Computed properties of Y4Se3SCl4 (Fmm2)

This crystal was modelled from YSCl (Pmmn; itself a constructed crystal) by replacing 75% of the S by Se in an ordered pattern.

Method
The geometry is from HSE06+D3 (VASP, 450 eV cutoff) under symmetry constraints. Values from r2SCAN+D3(BJ) (our DFT code) and the machine-learned potential MACE-MPA-0+D3(BJ) follow a separate relaxation.

Computing times, on virtual CPUs of a shared AMD EPYC server
Method | k-points | One run
HSE06+D3 (VASP) | 2×2×2 | not given
r2SCAN+D3(BJ) (our DFT code) | 4×4×4 | 86 s on 1 CPU
r2SCAN (VASP) | 4×4×4 | not given
DD-PBE0 (our DFT code) | 3×3×3 | 63 s on 2 CPUs
MACE-MPA-0+D3(BJ) | n/a | under 1 s on 1 CPU
One run is the wall time to compute the 12-atom cell from scratch, at fixed geometry with those k-points, plus any analysis of its bands, orbitals and charges, which differs between methods. One run of DD-PBE0 (our DFT code) leaves out the run for its permittivity. Semilocal runs correct the energies, forces and stresses of HSE06+D3 (VASP) for a coarse k-mesh, and a single run's time leaves them out.

The formation energy's elemental references include the S8 molecule. HSE06+D3 (VASP): In tests on layered crystals, this functional mostly had a layer's own lattice within 1%, but put the layers 2 to 3% too far apart. The HSE06+D3 k-mesh is coarse, which can put its gap about 0.1 eV off.

Structure
The crystal is orthorhombic (Fmm2). Its primitive cell in POSCAR format:
Y4Se3SCl4
1.0
-4.0274 5.5417 0
-4.0274 -5.5417 0
4.0274 0 7.7108
Se S Cl Y
3 1 4 4
Direct
0.3035 0.8035 0.107
0.8035 0.3035 0.107
0.6944 0.6944 0.8887
0.2036 0.2036 0.9072
0.561 0.061 0.6221
0.061 0.561 0.6221
0.9381 0.9381 0.3761
0.4384 0.4384 0.3768
0.0765 0.0765 0.1512
0.5747 0.5747 0.1512
0.4164 0.9288 0.8452
0.9288 0.4164 0.8452

Y has 2 Cl at 2.65 to 2.66, 1 S at 2.74 to 2.75 and 3 Se at 2.79 to 2.86 Å.

Properties
Property | HSE06+D3 | r2SCAN+D3(BJ) | MACE-MPA-0+D3(BJ)
Band gap (eV) | 3.42 | 2.83 | n/a
Formation energy (eV/atom) | n/a | −2.468 | −2.226
Volume per atom (Å³) | 28.68 | 28.06 | 27.87
Bulk modulus (GPa) | n/a | n/a | 27
Shear modulus (GPa) | n/a | n/a | 14

In HSE06+D3 the gap is nearly direct in this ordered cell; the valence edge is mainly Se p.

Stability
At 0 K, HSE06+D3 finds no imaginary vibration at the zone centre. Its HSE06+D3 energy of mixing from YSCl and YSeCl in the Pmmn structure is +4 meV/atom.